Relaxed structures: amorphous Si at 2.285 g/cm³

A learned potential made each cell by melting and quenching, and DFT then relaxed it at 0 K.

A cell of the glass, at a fixed density (Si100), relaxed in r2SCAN+rVV10:
100
Lattice="12.6847 0 0 0 12.6847 0 0 0 12.6847" pbc="T T T"
Si 8.429 2.261 0.036
Si 4.305 8.696 0.033
Si 9.881 11.76 -0.001
Si 6.373 11.896 0.02
Si 11.324 4.464 0.427
Si 7.572 6.054 0.353
Si 2.458 9.957 0.538
Si 3.604 3.335 0.592
Si 10.523 1.209 0.663
Si 4.572 0.112 1.061
Si 9.169 7.648 1.076
Si 3.831 5.566 1.17
Si 1.53 2.047 1.29
Si 0.4 9.498 1.469
Si 8.112 11.414 1.479
Si 0.201 7.231 1.788
Si 5.728 8.451 1.933
Si 5.913 6.119 2.029
Si 4.923 2.155 2.125
Si 7.281 2.479 2.1
Si 3.42 11.189 2.211
Si 7.915 9.231 2.264
Si 10.731 6.86 2.648
Si 10.74 4.585 2.715
Si 2.128 6.174 2.661
Si 8.218 0.55 2.956
Si 10.516 1.039 3.048
Si 1.801 12.642 2.954
Si 1.658 3.846 3.141
Si 0.492 10.728 3.396
Si 8.502 4.005 3.455
Si 4.434 9.517 3.527
Si 3.54 2.7 4.037
Si 6.645 5.364 4.07
Si 11.413 11.906 4.227
Si 12.382 4.13 4.407
Si 3.056 7.617 4.365
Si 8.567 8.99 4.566
Si 10.194 7.33 4.853
Si 7.546 12.213 4.869
Si 2.391 0.878 5.021
Si 1.434 9.211 5
Si 5.555 10.951 5.04
Si 11.119 2.272 5.092
Si 5.004 4.067 5.219
Si 9.495 10.983 5.226
Si 8.981 3.33 5.644
Si 0.023 0.566 5.721
Si 12.263 8.014 5.782
Si 6.178 6.846 5.881
Si 6.628 9.088 5.966
Si 3.987 6.053 6.085
Si 0.352 5.732 6.166
Si 9.542 5.535 6.311
Si 3.918 12.163 6.286
Si 6.709 2.893 6.479
Si 2.408 10.47 6.818
Si 7.449 0.665 6.855
Si 11.893 9.726 7.363
Si 0.492 11.708 7.421
Si 7.832 6.58 7.49
Si 9.742 10.551 7.475
Si 2.222 5.596 7.642
Si 11.396 5.307 7.708
Si 9.074 1.858 8.244
Si 6.001 9.391 8.185
Si 9.158 8.415 8.283
Si 3.567 9.238 8.464
Si 6.881 11.627 8.515
Si 4.762 12.653 8.571
Si 7.05 3.092 8.76
Si 10.799 3.421 8.944
Si 10.083 12.485 8.858
Si 1.942 7.541 9.03
Si 10.877 7.071 9.227
Si 12.636 8.761 9.309
Si 12.357 0.019 9.382
Si 7.421 5.295 9.373
Si 1.926 3.955 9.764
Si 5.512 1.772 9.921
Si 3.796 11.034 9.959
Si 12.665 2.395 10.086
Si 9.631 5.142 10.139
Si 6.729 8.62 10.299
Si 8.96 9.261 10.467
Si 8.701 11.738 10.523
Si 0.018 10.759 10.673
Si 1.744 6.111 10.91
Si 3.608 2.646 11.011
Si 6.247 6.455 11.054
Si 7.233 0.806 11.282
Si 5.442 10.213 11.393
Si 2.083 11.381 11.449
Si 3.944 6.588 11.798
Si 10.542 8.137 11.934
Si 2.801 0.773 12.262
Si 9.123 4.447 12.297
Si 12.395 6.462 12.326
Si 12.34 2.436 12.487
Si 11.512 10.143 12.571
